Relaxed structures: Cr5W4

In Cr5W4, every Cr atom was replaced by Ti, Mn, Hf or Ta. Each began in the structure of Cr5W4, and the atoms and the lattice relaxed within its symmetry.

Cr5W4 (P-3m1), relaxed in PBEsol (VASP):
{"group": "P-3m1", "cell": {"a": 4.217, "c": 7.737}, "sites": [["Cr", "1a", 0, 0, 0], ["Cr", "2d", "1/3", "2/3", 0.226], ["Cr", "2d", "1/3", "2/3", 0.5509], ["W", "2c", 0, 0, 0.3321], ["W", "2d", "1/3", "2/3", 0.8876]]}

Ti5W4 (P-3m1), relaxed in PBEsol (VASP):
{"group": "P-3m1", "cell": {"a": 4.506, "c": 8.07}, "sites": [["Ti", "1a", 0, 0, 0], ["Ti", "2d", "1/3", "2/3", 0.2193], ["Ti", "2d", "1/3", "2/3", 0.5735], ["W", "2c", 0, 0, 0.3423], ["W", "2d", "1/3", "2/3", 0.8981]]}

Ta5W4 (P-3m1), relaxed in PBEsol (VASP):
{"group": "P-3m1", "cell": {"a": 4.561, "c": 8.328}, "sites": [["Ta", "1a", 0, 0, 0], ["Ta", "2d", "1/3", "2/3", 0.2187], ["Ta", "2d", "1/3", "2/3", 0.5625], ["W", "2c", 0, 0, 0.3373], ["W", "2d", "1/3", "2/3", 0.8888]]}

Ta5W4 (P-3m1), held on the lattice of Cr5W4, relaxed in PBEsol (VASP):
{"group": "P-3m1", "cell": {"a": 4.217, "c": 7.737}, "sites": [["Ta", "1a", 0, 0, 0], ["Ta", "2d", "1/3", "2/3", 0.2199], ["Ta", "2d", "1/3", "2/3", 0.5587], ["W", "2c", 0, 0, 0.3353], ["W", "2d", "1/3", "2/3", 0.8883]]}
